Relaxed structures from a DFT study of interstitial H in amorphous InGaZnO4 (cooled at 3 K/ps)

They can include metastable forms and reference structures, such as a clean host or a free molecule. Learned potentials proposed many of the starting structures, and made any amorphous part.

A periodic cell (24 Ga, 1 H, 24 In, 96 O and 24 Zn atoms, charge +1), relaxed in r2SCAN:
169
Lattice="12.7998 0 0 0 12.7998 0 0 0 12.7998" pbc="T T T"
O 6.982 11.382 0.083
In 1.592 2.582 0.195
O 4.132 6.519 0.231
O 1.632 11.816 0.261
O 6.437 8.726 0.398
O 9.611 10.418 0.628
In 3.43 12.731 0.604
O 11.549 12.294 0.722
O 4.438 3.516 0.825
O 1.83 4.751 0.809
In 9.936 6.358 0.844
O 11.353 7.764 0.942
Ga 3.499 8.152 0.935
O 12.557 1.992 1.115
O 1.682 8.11 1.057
O 8.989 4.483 1.212
O 4.514 10.911 1.225
Ga 3.646 5.111 1.298
O 5.24 0.657 1.43
O 11.692 4.922 1.366
O 12.619 9.856 1.524
Ga 0.306 11.603 1.494
Zn 9.536 12.275 1.602
O 2.482 1.497 1.785
In 10.75 3.133 1.776
O 6.469 6.178 1.803
Ga 6.186 11.803 1.774
O 9.77 1.341 2.06
Ga 5.034 2.343 2.129
Ga 0.523 5.112 2.199
Ga 7.507 4.775 2.28
In 10.55 9.225 2.289
O 8.863 7.862 2.439
Zn 6.801 8.357 2.374
O 6.783 3.039 2.469
O 4.35 8.267 2.574
O 7.661 12.661 2.572
Ga 0.769 8.614 2.658
In 0.808 1.555 3.1
O 3.564 5.268 3.096
O 0.578 6.688 3.125
O 6.392 10.388 3.07
O 10.041 11.097 3.213
O 0.312 12.227 3.25
O 0.914 3.69 3.293
In 4.151 10.176 3.429
In 8.306 1.7 3.522
O 4.373 2.582 3.832
O 11.966 8.792 3.84
O 1.973 9.456 3.831
O 3.144 11.939 3.818
O 9.998 3.136 3.999
Zn 2.693 3.754 4.125
O 7.923 5.001 4.062
In 4.669 6.701 4.076
In 8.079 11.27 4.086
Zn 8.498 6.977 4.227
H 10.771 2.492 4.264
O 6.521 7.7 4.333
Zn 3.775 0.82 4.4
Zn 6.191 3.779 4.42
O 10.44 6.24 4.394
Ga 12.022 7.047 4.399
In 11.181 12.434 4.364
O 11.886 1.594 4.457
O 9.127 0.164 5.006
O 1.891 1.612 5.041
In 1.496 11.365 5.06
O 7.157 2.316 5.152
In 9.648 4.642 5.44
O 5.372 5.159 5.436
Zn 1.834 8.304 5.448
O 8.259 9.78 5.444
O 5.35 0.029 5.602
O 4.696 10.022 5.568
O 3.406 7.26 5.725
Zn 0.084 2.51 5.844
O 0.342 7.038 5.879
O 2.204 4.254 5.997
In 6.395 8.928 6.023
O 12.241 11.617 5.976
O 12.106 4.251 6.259
O 8.506 6.428 6.318
Ga 5.967 1.584 6.353
Ga 0.831 5.367 6.425
Zn 4.071 4.309 6.585
O 1.388 9.822 6.57
Ga 4.452 11.54 6.594
Zn 6.69 5.839 6.703
O 2.749 12.241 6.745
Zn 8.706 0.555 6.826
O 4.411 2.439 6.858
Zn 12.256 9.729 6.983
In 2.544 1.491 7.099
Ga 9.009 10.017 7.116
O 10.473 9.004 7.358
O 9.548 4.042 7.493
Ga 3.877 7.265 7.481
O 5.719 7.486 7.452
O 0.407 1.444 7.628
Zn 9.735 7.199 7.597
Zn 12.026 12.693 7.619
O 7.212 1.452 7.68
O 8.609 11.644 7.8
O 7.449 9.353 7.925
O 10.208 0.995 8.125
Zn 11.583 4.759 8.104
O 3.849 5.493 8.131
O 0.741 5.558 8.319
O 5.005 11.091 8.326
O 6.439 4.788 8.361
Zn 1.909 9.857 8.509
Ga 9.901 2.671 8.703
Zn 8.263 4.897 8.795
O 3.135 8.286 8.805
O 0.115 9.045 8.826
O 10.976 6.391 8.873
O 11.442 11.396 8.896
O 2.347 2.711 9.02
Zn 6.862 11.012 8.969
Zn 2.251 4.728 9.061
O 4.555 0.831 9.34
O 8.481 6.811 9.31
In 6.738 7.986 9.325
Zn 12.796 7.173 9.356
O 11.454 3.323 9.492
In 6.643 1.88 9.57
Ga 5.06 5.108 9.586
In 9.586 12.241 9.602
In 0.387 2.173 9.656
Ga 4.041 11.885 9.712
Ga 11.508 9.756 9.849
O 2.295 11.345 9.763
O 8.499 3.104 9.862
O 7.423 12.573 10.059
Ga 3.631 2.123 10.233
O 5.063 3.326 10.227
O 5.477 6.765 10.478
O 3.212 5.32 10.64
Ga 9.911 6.881 10.559
In 3.341 7.472 10.74
O 6.593 9.661 10.658
O 9.712 10.294 10.659
O 11.305 8.084 10.814
O 1.168 7.203 11.12
O 0.138 0.835 11.19
Zn 1.04 11.825 11.179
O 0.699 3.687 11.32
O 4.82 11.818 11.447
O 10.182 0.047 11.501
Zn 11.636 4.105 11.458
O 12.392 10.419 11.467
O 10.18 5.325 11.572
O 6.712 1.73 11.749
Ga 6.55 12.7 11.691
O 3.015 1.541 11.83
Zn 1.563 5.416 11.771
In 8.711 3.687 11.926
O 6.927 4.706 11.933
O 8.626 7.389 12.062
O 3.804 9.015 12.082
In 8.223 9.487 12.117
Ga 10.762 11.162 12.141
Zn 5.626 3.304 12.174
Ga 5.324 10.097 12.319
Ga 11.519 1.075 12.438
O 10.524 2.701 12.358
In 6.406 6.655 12.543
In 0.024 8.484 12.461

A periodic cell (24 Ga, 1 H, 24 In, 96 O and 24 Zn atoms, charge +1), relaxed in HSE06:
169
Lattice="12.7998 0 0 0 12.7998 0 0 0 12.7998" pbc="T T T"
O 6.972 11.38 0.082
In 1.573 2.572 0.192
O 4.134 6.505 0.254
O 1.63 11.829 0.274
O 6.445 8.722 0.391
O 9.606 10.417 0.622
In 3.415 12.744 0.644
O 11.541 12.301 0.718
O 4.468 3.516 0.841
O 1.836 4.734 0.816
In 9.941 6.37 0.835
O 11.347 7.774 0.928
Ga 3.493 8.134 0.943
O 12.539 1.999 1.101
O 1.677 8.128 1.056
O 9 4.506 1.2
O 4.51 10.924 1.221
Ga 3.649 5.093 1.309
O 11.683 4.915 1.382
O 5.22 0.654 1.469
O 12.614 9.862 1.523
Ga 0.294 11.607 1.494
Zn 9.541 12.29 1.605
O 2.439 1.492 1.783
In 10.736 3.134 1.758
O 6.506 6.193 1.788
Ga 6.187 11.81 1.768
O 9.752 1.365 2.062
Ga 5.064 2.351 2.143
Ga 0.519 5.099 2.197
Ga 7.523 4.781 2.272
In 10.553 9.231 2.279
Zn 6.811 8.345 2.373
O 6.802 3.049 2.478
O 8.881 7.871 2.451
O 4.333 8.275 2.585
O 7.663 12.666 2.573
Ga 0.761 8.616 2.655
In 0.791 1.56 3.102
O 3.579 5.277 3.101
O 0.565 6.682 3.104
O 6.389 10.402 3.062
O 10.047 11.104 3.21
O 0.303 12.236 3.245
O 0.917 3.683 3.287
In 4.154 10.182 3.425
In 8.308 1.694 3.537
O 4.37 2.576 3.826
O 11.956 8.775 3.818
O 1.957 9.456 3.832
O 3.135 11.926 3.825
O 9.984 3.135 4.017
Zn 2.694 3.757 4.12
O 7.931 5.005 4.054
In 4.654 6.713 4.094
In 8.085 11.271 4.066
Zn 8.505 6.973 4.231
H 10.753 2.5 4.268
O 6.507 7.698 4.344
Zn 3.764 0.817 4.401
O 11.876 1.591 4.448
Zn 6.211 3.791 4.423
O 10.445 6.239 4.437
Ga 12.026 7.038 4.388
In 11.18 12.436 4.366
O 9.124 0.155 5.007
O 1.879 1.622 5.046
In 1.492 11.355 5.056
O 7.146 2.307 5.151
In 9.637 4.641 5.444
O 5.37 5.162 5.432
O 8.22 9.809 5.44
Zn 1.827 8.309 5.451
O 5.334 0.041 5.604
O 4.704 10.038 5.556
O 3.418 7.289 5.738
Zn 0.078 2.502 5.838
O 0.355 7.022 5.855
O 2.22 4.277 5.988
In 6.379 8.936 6.019
O 12.243 11.633 5.965
O 12.126 4.242 6.273
O 8.507 6.4 6.331
Ga 5.954 1.587 6.354
Ga 0.836 5.362 6.428
Zn 4.077 4.306 6.59
O 1.376 9.832 6.569
Ga 4.446 11.547 6.585
Zn 6.675 5.857 6.702
O 2.747 12.251 6.73
Zn 8.694 0.543 6.837
O 4.394 2.43 6.86
Zn 12.242 9.746 6.992
In 2.534 1.487 7.093
Ga 8.993 10.013 7.1
O 10.457 9.001 7.299
O 9.561 4.027 7.49
Ga 3.882 7.265 7.492
O 5.717 7.504 7.457
O 0.415 1.441 7.642
Zn 9.745 7.202 7.591
Zn 12.023 12.695 7.62
O 7.194 1.456 7.684
O 8.617 11.631 7.805
O 7.445 9.341 7.912
O 10.194 0.989 8.138
Zn 11.595 4.753 8.11
O 3.86 5.495 8.134
O 0.752 5.561 8.319
O 5.003 11.104 8.313
O 6.444 4.815 8.367
Zn 1.902 9.851 8.511
Ga 9.901 2.666 8.712
Zn 8.272 4.898 8.77
O 3.134 8.281 8.812
O 0.106 9.047 8.825
O 10.979 6.387 8.871
O 11.438 11.381 8.885
O 2.35 2.701 9.032
Zn 6.86 10.995 8.965
Zn 2.264 4.724 9.056
O 8.491 6.814 9.314
In 6.753 7.977 9.322
O 4.559 0.826 9.368
Zn 12.798 7.174 9.36
O 11.462 3.308 9.488
In 6.644 1.865 9.576
Ga 5.067 5.115 9.589
In 9.592 12.222 9.599
In 0.398 2.174 9.658
Ga 4.041 11.878 9.706
O 2.297 11.345 9.762
O 8.499 3.105 9.866
Ga 11.522 9.761 9.867
O 7.437 12.557 10.051
Ga 3.637 2.121 10.246
O 5.061 3.333 10.223
O 5.487 6.768 10.481
O 3.216 5.344 10.633
Ga 9.92 6.887 10.554
In 3.342 7.479 10.737
O 6.624 9.638 10.652
O 9.726 10.29 10.667
O 11.315 8.083 10.809
O 1.175 7.206 11.136
O 0.137 0.843 11.183
Zn 1.051 11.828 11.19
O 0.704 3.69 11.323
Zn 11.636 4.085 11.448
O 4.832 11.774 11.422
O 10.199 0.039 11.484
O 12.395 10.417 11.481
O 10.197 5.334 11.567
O 6.664 1.691 11.725
Ga 6.537 12.667 11.663
O 3.016 1.55 11.846
Zn 1.586 5.414 11.78
In 8.73 3.736 11.907
O 6.934 4.704 11.953
O 8.64 7.39 12.063
O 3.82 8.987 12.093
In 8.229 9.479 12.115
Ga 10.76 11.161 12.143
Zn 5.636 3.293 12.168
O 10.506 2.7 12.348
Ga 5.322 10.09 12.334
Ga 11.515 1.077 12.425
In 6.401 6.655 12.543
In 0.026 8.481 12.464

A periodic cell (24 Ga, 24 In, 96 O and 24 Zn atoms), relaxed in r2SCAN:
168
Lattice="12.7998 0 0 0 12.7998 0 0 0 12.7998" pbc="T T T"
In 1.565 2.414 0.083
O 7.044 11.366 0.069
O 4.121 6.421 0.296
O 1.655 11.842 0.345
O 6.42 8.687 0.38
O 9.634 10.397 0.63
O 11.534 12.274 0.737
In 9.839 6.43 0.817
O 4.618 3.509 0.903
O 1.859 4.653 0.87
Ga 3.488 8.062 0.946
O 11.349 7.723 0.978
O 1.673 8.07 1.081
O 12.563 1.977 1.165
O 9.051 4.534 1.244
O 11.775 4.848 1.167
O 4.594 10.806 1.216
In 3.343 12.559 1.268
Ga 3.661 4.992 1.367
O 5.279 0.576 1.471
O 12.614 9.811 1.51
Ga 0.268 11.559 1.492
Zn 9.554 12.244 1.647
O 2.469 1.593 1.807
O 6.491 6.148 1.808
Ga 6.282 11.766 1.753
In 10.762 3.129 1.894
Ga 5.312 2.295 2.106
Ga 0.517 5.094 2.166
O 10.022 1.215 2.331
Ga 7.541 4.743 2.281
In 10.553 9.214 2.308
O 7.062 2.931 2.371
O 8.829 7.89 2.411
Zn 6.782 8.338 2.354
O 4.335 8.198 2.588
O 7.731 12.675 2.573
Ga 0.763 8.583 2.673
In 0.847 1.52 3.126
O 0.517 6.658 3.112
O 6.443 10.369 3.064
O 3.475 5.19 3.168
O 0.361 12.156 3.241
O 10.056 11.064 3.252
O 0.63 3.732 3.431
In 4.215 10.121 3.417
O 3.263 11.989 3.46
In 8.465 1.736 3.641
O 4.659 2.583 3.788
O 11.989 8.792 3.848
O 1.991 9.48 3.823
O 10.101 3.293 4.013
O 7.811 5.046 4.08
In 4.642 6.646 4.094
In 8.093 11.287 4.11
Zn 2.663 3.662 4.172
Zn 8.446 7.044 4.221
O 6.471 7.714 4.339
In 11.172 12.488 4.339
Zn 3.945 0.797 4.369
O 10.364 6.323 4.38
Ga 11.992 7.045 4.428
Zn 6.186 3.77 4.457
O 12.22 1.4 4.668
O 2.261 1.766 4.742
Zn 11.974 3.23 4.858
In 1.465 11.337 4.99
O 9.137 0.151 5.056
O 7.241 2.372 5.224
In 9.504 4.721 5.448
O 8.233 9.765 5.438
O 5.336 5.157 5.478
Zn 1.835 8.342 5.471
O 4.672 10.066 5.534
O 5.451 0.016 5.558
O 3.396 7.277 5.723
O 0.379 7.068 5.856
O 12.196 11.547 5.94
In 6.36 8.952 6.029
O 2.158 4.203 6.07
O 11.95 4.544 6.212
Ga 5.957 1.612 6.345
O 8.455 6.481 6.325
Ga 0.816 5.386 6.441
O 2.752 12.38 6.399
Ga 4.428 11.607 6.549
Zn 4.056 4.279 6.631
O 1.414 9.864 6.587
Zn 6.652 5.875 6.713
O 4.354 2.397 6.819
Zn 8.678 0.555 6.86
In 2.282 1.694 6.851
Zn 12.24 9.77 6.995
Ga 9.002 10.001 7.107
O 10.461 8.979 7.317
O 9.502 4.043 7.496
Ga 3.852 7.269 7.481
O 5.684 7.519 7.459
Zn 9.721 7.194 7.605
Zn 12.033 12.679 7.558
O 7.173 1.431 7.691
O 0.495 1.246 7.841
O 8.584 11.621 7.792
O 7.436 9.34 7.919
O 10.181 0.975 8.127
Zn 11.558 4.757 8.149
O 3.829 5.509 8.137
O 0.714 5.584 8.32
O 4.961 11.12 8.264
O 6.428 4.841 8.356
Zn 1.894 9.871 8.528
Ga 9.913 2.663 8.698
Zn 8.243 4.862 8.82
O 3.105 8.289 8.803
O 0.116 9.035 8.827
O 11.415 11.349 8.841
O 10.967 6.418 8.888
O 2.326 2.798 8.959
Zn 6.833 11.004 8.951
Zn 2.218 4.755 9.074
O 8.478 6.786 9.316
In 6.746 7.96 9.326
O 4.607 0.829 9.362
Zn 12.792 7.17 9.377
O 11.451 3.306 9.461
In 6.649 1.837 9.592
Ga 5.049 5.115 9.583
In 9.59 12.225 9.585
In 0.386 2.197 9.697
Ga 4.048 11.903 9.71
O 2.303 11.351 9.773
O 8.498 3.079 9.872
Ga 11.533 9.769 9.864
Ga 3.616 2.158 10.123
O 7.443 12.536 10.059
O 5.087 3.338 10.177
O 5.462 6.761 10.489
Ga 9.928 6.866 10.548
O 3.212 5.325 10.646
O 6.609 9.62 10.639
In 3.309 7.462 10.719
O 9.726 10.297 10.673
O 11.31 8.095 10.839
O 1.158 7.163 11.155
Zn 1.125 11.87 11.241
O 0.235 0.908 11.336
O 0.664 3.717 11.354
O 4.894 11.689 11.362
O 10.258 0.056 11.464
O 12.429 10.44 11.476
O 10.18 5.324 11.583
Ga 6.511 12.653 11.673
O 3.092 1.661 11.754
O 6.689 1.68 11.755
Zn 1.623 5.374 11.838
In 8.739 3.695 11.924
Zn 11.716 4.216 11.934
O 6.936 4.674 11.941
O 8.621 7.401 12.039
Zn 5.588 3.26 12.113
O 3.786 8.939 12.102
In 8.217 9.496 12.114
Ga 10.77 11.162 12.134
Ga 5.297 10.047 12.294
Ga 11.523 1.082 12.489
O 10.486 2.677 12.484
In 6.364 6.608 12.548
In 0.007 8.459 12.473

A periodic cell (24 Ga, 24 In, 96 O and 24 Zn atoms), relaxed in HSE06:
168
Lattice="12.7998 0 0 0 12.7998 0 0 0 12.7998" pbc="T T T"
In 1.549 2.405 0.088
O 7.035 11.369 0.071
O 4.128 6.414 0.314
O 6.427 8.688 0.366
O 1.652 11.848 0.369
O 9.627 10.401 0.629
O 11.527 12.285 0.747
In 9.808 6.467 0.809
O 4.625 3.506 0.902
O 1.866 4.65 0.878
O 11.336 7.728 0.961
Ga 3.485 8.05 0.953
O 1.672 8.091 1.08
O 12.547 1.984 1.161
O 9.059 4.563 1.236
O 11.783 4.836 1.183
O 4.59 10.809 1.216
In 3.328 12.542 1.315
Ga 3.665 4.982 1.374
O 5.255 0.57 1.507
O 12.607 9.812 1.509
Ga 0.256 11.558 1.501
Zn 9.546 12.267 1.647
O 2.437 1.574 1.808
O 6.536 6.172 1.783
Ga 6.275 11.768 1.753
In 10.739 3.145 1.879
Ga 5.292 2.294 2.116
O 9.912 1.286 2.229
Ga 0.525 5.08 2.17
Ga 7.551 4.753 2.275
Zn 6.791 8.326 2.348
In 10.557 9.222 2.293
O 7.025 2.962 2.411
O 8.848 7.897 2.416
O 4.321 8.198 2.599
O 7.715 12.668 2.591
Ga 0.759 8.585 2.67
In 0.829 1.511 3.126
O 0.506 6.657 3.091
O 6.443 10.367 3.055
O 3.497 5.192 3.169
O 10.061 11.075 3.246
O 0.367 12.139 3.255
O 0.642 3.724 3.432
In 4.234 10.112 3.421
O 3.269 11.963 3.471
In 8.459 1.737 3.642
O 4.621 2.574 3.789
O 11.977 8.78 3.827
O 1.98 9.473 3.829
O 10.087 3.301 4.005
O 7.818 5.051 4.072
In 4.629 6.651 4.112
In 8.097 11.285 4.096
Zn 2.661 3.646 4.173
Zn 8.451 7.033 4.221
O 6.461 7.707 4.346
Zn 3.921 0.788 4.386
Zn 6.182 3.758 4.438
O 10.37 6.32 4.415
Ga 11.994 7.04 4.412
In 11.18 12.44 4.378
O 12.152 1.398 4.587
O 2.222 1.742 4.76
Zn 11.963 3.231 4.837
O 9.142 0.145 5.049
In 1.473 11.316 4.993
O 7.225 2.355 5.215
In 9.496 4.717 5.442
O 8.209 9.793 5.439
O 5.337 5.147 5.466
Zn 1.831 8.335 5.474
O 4.693 10.067 5.529
O 5.437 0.02 5.567
O 3.411 7.297 5.736
O 0.387 7.047 5.827
In 6.361 8.946 6.026
O 12.216 11.558 5.962
O 2.174 4.218 6.057
O 11.972 4.519 6.214
Ga 5.951 1.607 6.349
O 8.457 6.459 6.332
Ga 0.821 5.377 6.433
O 2.755 12.361 6.388
Ga 4.432 11.6 6.546
Zn 4.061 4.273 6.63
O 1.409 9.858 6.59
Zn 6.641 5.878 6.703
O 4.341 2.384 6.815
Zn 8.674 0.542 6.867
In 2.289 1.668 6.857
Zn 12.235 9.775 7.015
Ga 8.991 10.001 7.101
O 10.45 8.982 7.276
O 9.51 4.029 7.481
Ga 3.865 7.27 7.49
O 5.691 7.528 7.463
Zn 9.73 7.199 7.596
Zn 12.042 12.684 7.592
O 7.164 1.436 7.695
O 8.594 11.612 7.804
O 0.529 1.229 7.872
O 7.433 9.331 7.907
O 10.171 0.969 8.139
Zn 11.573 4.759 8.144
O 3.845 5.511 8.135
O 0.728 5.598 8.308
O 4.96 11.136 8.263
O 6.435 4.859 8.357
Zn 1.896 9.868 8.534
Ga 9.92 2.662 8.694
Zn 8.254 4.862 8.79
O 3.113 8.285 8.809
O 0.113 9.045 8.838
O 11.41 11.341 8.85
O 10.972 6.417 8.882
O 2.328 2.808 8.969
Zn 6.832 10.99 8.955
Zn 2.23 4.763 9.06
O 8.49 6.789 9.316
In 6.764 7.952 9.322
O 4.607 0.835 9.386
O 11.473 3.289 9.424
Zn 12.795 7.175 9.378
In 6.654 1.831 9.596
Ga 5.06 5.124 9.581
In 9.594 12.217 9.592
In 0.402 2.207 9.711
Ga 4.047 11.907 9.71
O 2.307 11.353 9.782
O 8.506 3.084 9.868
Ga 11.545 9.778 9.889
Ga 3.623 2.175 10.128
O 7.454 12.53 10.054
O 5.094 3.349 10.178
O 5.475 6.764 10.487
Ga 9.94 6.874 10.539
O 3.217 5.353 10.633
O 6.639 9.604 10.628
In 3.309 7.471 10.716
O 9.737 10.302 10.687
O 11.319 8.098 10.833
O 1.165 7.169 11.169
O 0.223 0.916 11.335
O 4.909 11.657 11.342
Zn 1.133 11.878 11.261
O 0.665 3.724 11.365
O 10.264 0.052 11.464
O 12.428 10.439 11.498
O 10.197 5.347 11.584
O 3.06 1.685 11.743
O 6.659 1.654 11.735
Ga 6.509 12.633 11.655
Zn 1.648 5.37 11.839
In 8.77 3.741 11.898
Zn 11.73 4.232 11.981
O 6.956 4.677 11.959
O 8.626 7.415 12.03
Zn 5.613 3.26 12.116
O 3.802 8.916 12.11
In 8.219 9.502 12.108
Ga 10.77 11.168 12.146
Ga 5.296 10.041 12.308
Ga 11.511 1.092 12.488
O 10.486 2.696 12.457
In 6.358 6.612 12.539
In 0.006 8.452 12.477

A periodic cell (24 Ga, 1 H, 24 In, 96 O and 24 Zn atoms, charge +1), relaxed in r2SCAN:
169
Lattice="12.7998 0 0 0 12.7998 0 0 0 12.7998" pbc="T T T"
O 6.991 11.385 0.071
In 1.621 2.577 0.201
O 4.159 6.526 0.223
O 1.642 11.831 0.257
O 6.441 8.735 0.386
O 9.625 10.425 0.615
In 3.444 12.737 0.605
O 11.556 12.304 0.713
O 4.486 3.524 0.823
O 1.893 4.755 0.798
In 9.851 6.446 0.82
O 11.365 7.747 0.95
Ga 3.51 8.156 0.923
O 1.693 8.114 1.044
O 12.577 1.992 1.124
O 9.044 4.521 1.23
O 11.8 4.857 1.175
O 4.523 10.915 1.216
Ga 3.698 5.116 1.299
O 5.255 0.658 1.433
O 12.629 9.862 1.507
Ga 0.312 11.613 1.485
Zn 9.552 12.279 1.597
O 2.504 1.503 1.796
In 10.763 3.139 1.806
O 6.497 6.177 1.784
Ga 6.199 11.808 1.764
O 9.81 1.329 2.099
Ga 5.064 2.346 2.128
Ga 0.564 5.112 2.148
Ga 7.533 4.772 2.27
In 10.569 9.24 2.278
O 8.865 7.88 2.412
Zn 6.788 8.373 2.36
O 6.818 3.034 2.457
O 4.365 8.275 2.562
Ga 0.78 8.617 2.642
O 7.678 12.665 2.557
In 0.821 1.564 3.103
O 3.578 5.278 3.094
O 0.565 6.681 3.081
O 6.399 10.397 3.063
O 10.055 11.101 3.211
O 0.315 12.236 3.242
O 0.916 3.705 3.274
In 4.153 10.186 3.42
In 8.319 1.701 3.524
O 4.394 2.597 3.825
O 11.982 8.795 3.825
O 1.982 9.46 3.815
O 3.148 11.95 3.813
O 10.029 3.157 3.985
Zn 2.697 3.759 4.116
O 7.932 5.002 4.059
In 4.676 6.713 4.075
In 8.09 11.277 4.075
Zn 8.499 6.978 4.206
H 10.798 2.505 4.263
O 10.447 6.231 4.331
O 6.531 7.71 4.319
Zn 3.778 0.836 4.395
Zn 6.21 3.792 4.418
Ga 12.027 7.045 4.369
In 11.186 12.453 4.357
O 11.9 1.611 4.466
O 9.133 0.172 5.001
O 1.907 1.63 5.037
O 7.164 2.319 5.148
In 1.5 11.38 5.053
In 9.677 4.659 5.438
O 5.384 5.172 5.43
Zn 1.833 8.316 5.438
O 8.269 9.788 5.431
O 5.35 0.042 5.59
O 4.705 10.032 5.557
O 3.41 7.277 5.712
O 0.346 7.043 5.846
Zn 0.085 2.525 5.862
O 2.204 4.267 5.986
In 6.406 8.941 6.01
O 12.25 11.644 5.972
Ga 5.964 1.595 6.346
O 12.098 4.273 6.258
O 8.526 6.451 6.293
Ga 0.829 5.379 6.412
Zn 4.074 4.319 6.567
O 1.391 9.835 6.557
Ga 4.455 11.551 6.583
Zn 6.71 5.852 6.689
O 2.752 12.252 6.742
Zn 8.707 0.572 6.82
O 4.408 2.45 6.853
Zn 12.259 9.765 6.982
In 2.543 1.501 7.111
Ga 9.02 10.032 7.103
O 10.484 9.02 7.339
O 5.733 7.497 7.437
O 9.542 4.051 7.477
Ga 3.89 7.278 7.465
O 0.416 1.477 7.638
Zn 9.749 7.215 7.579
Zn 12.036 12.727 7.619
O 7.205 1.454 7.673
O 8.614 11.655 7.787
O 7.462 9.361 7.914
O 10.211 1.006 8.108
Zn 11.604 4.771 8.133
O 3.86 5.507 8.111
O 6.447 4.802 8.345
O 0.758 5.582 8.303
O 5.011 11.104 8.313
Zn 1.918 9.878 8.494
Ga 9.927 2.687 8.695
Zn 8.27 4.897 8.779
O 3.145 8.305 8.783
O 0.128 9.063 8.819
O 10.998 6.427 8.854
O 11.452 11.407 8.878
O 2.346 2.732 9.04
Zn 2.265 4.742 9.039
Zn 6.869 11.022 8.951
O 4.553 0.846 9.33
O 8.499 6.81 9.295
Zn 0.022 7.191 9.344
In 6.759 7.991 9.312
O 11.447 3.353 9.485
In 6.654 1.888 9.565
Ga 5.069 5.119 9.568
In 9.596 12.256 9.587
In 0.365 2.244 9.686
Ga 4.047 11.898 9.7
O 8.507 3.109 9.848
Ga 11.524 9.775 9.843
O 2.304 11.354 9.757
O 7.435 12.575 10.047
Ga 3.643 2.138 10.236
O 5.077 3.343 10.225
O 5.494 6.774 10.464
Ga 9.944 6.885 10.527
O 3.234 5.344 10.614
O 6.598 9.668 10.642
O 9.722 10.313 10.648
In 3.354 7.496 10.714
O 11.316 8.105 10.815
O 1.184 7.212 11.111
O 0.162 0.862 11.195
Zn 1.051 11.848 11.171
O 0.714 3.711 11.36
O 4.827 11.819 11.433
O 10.202 0.068 11.485
O 12.404 10.436 11.46
O 10.21 5.363 11.585
O 6.708 1.722 11.733
Ga 6.554 12.699 11.675
O 3.046 1.547 11.838
Zn 1.619 5.431 11.765
In 8.777 3.726 11.889
Zn 11.75 4.249 11.887
O 6.976 4.713 11.941
O 8.618 7.417 12.029
O 3.81 9.021 12.071
In 8.225 9.517 12.099
Ga 10.773 11.18 12.127
Zn 5.671 3.313 12.168
Ga 5.328 10.104 12.306
Ga 11.537 1.092 12.433
O 10.541 2.715 12.395
In 6.411 6.665 12.525
In 0.026 8.488 12.452
